Relaxed crystal structures

TaI4 (C2/m), relaxed in r2SCAN+rVV10:
{"group": "C2/m", "cell": {"a": 13.345, "b": 7.683, "c": 9.414, "beta": 131.55}, "sites": [["Ta", "4g", 0, 0.2107, 0], ["I", "4i", 0.2202, 0, 0.1763], ["I", "4i", 0.3125, 0, 0.8489], ["I", "8j", 0.0358, 0.2439, 0.3169]]}

TaI3Br (Pm), relaxed in r2SCAN+rVV10:
{"group": "Pm", "cell": {"a": 6.687, "b": 7.607, "c": 6.919, "beta": 97.15}, "sites": [["Ta", "2c", 0, 0.2109, 0], ["I", "1a", 0.7574, 0, 0.1953], ["I", "1a", 0.2501, 0, 0.8135], ["I", "1b", 0.7879, 0.5, 0.1593], ["I", "1b", 0.2055, 0.5, 0.8338], ["I", "2c", 0.2752, 0.2501, 0.3168], ["Br", "2c", 0.7467, 0.2369, 0.7082]]}

TaI3Br (P-1), relaxed in r2SCAN+rVV10:
{"group": "P-1", "cell": {"a": 6.714, "b": 7.582, "c": 6.927, "alpha": 91.29, "beta": 97.91, "gamma": 91.57}, "sites": [["Ta", "2i", 0.001, 0.2109, 0.0011], ["I", "2i", 0.7572, -0.0016, 0.1921], ["I", "2i", 0.7939, 0.4979, 0.1633], ["I", "2i", 0.2826, 0.2594, 0.3175], ["Br", "2i", 0.7461, 0.2306, 0.709]]}

TaI3Br (Cm), relaxed in r2SCAN+rVV10:
{"group": "Cm", "cell": {"a": 13.273, "b": 7.619, "c": 6.923, "beta": 96.5}, "sites": [["Ta", "4b", 0, 0.21, 0], ["I", "2a", 0.8756, 0, 0.1917], ["I", "2a", 0.1276, 0, 0.816], ["I", "2a", 0.3925, 0, 0.1595], ["I", "2a", 0.6054, 0, 0.8369], ["I", "4b", 0.1355, 0.2471, 0.3187], ["Br", "4b", 0.8748, 0.2364, 0.7077]]}

TaI3Br (P-1), relaxed in r2SCAN+rVV10:
{"group": "P-1", "cell": {"a": 7.749, "b": 7.6, "c": 7.837, "alpha": 118.02, "beta": 109.86, "gamma": 59.47}, "sites": [["Ta", "2i", 0.0013, 0.2096, 0.0012], ["I", "2i", 0.7542, 0.22, 0.1913], ["I", "2i", 0.7926, 0.6864, 0.1631], ["I", "2i", 0.2809, 0.2508, 0.3191], ["Br", "2i", 0.7458, 0.2316, 0.7096]]}

TaI3Br (C2/m), relaxed in r2SCAN+rVV10:
{"group": "C2/m", "cell": {"a": 13.328, "b": 7.626, "c": 13.764, "beta": 96.91}, "sites": [["Ta", "4g", 0, 0.2106, 0], ["Ta", "4h", 0, 0.291, 0.5], ["I", "4i", 0.8788, 0, 0.0982], ["I", "4i", 0.3961, 0, 0.083], ["I", "8j", 0.1394, 0.244, 0.1579], ["I", "4i", 0.3734, 0, 0.5933], ["I", "4i", 0.8947, 0, 0.5807], ["Br", "8j", 0.1247, 0.2632, 0.6477]]}
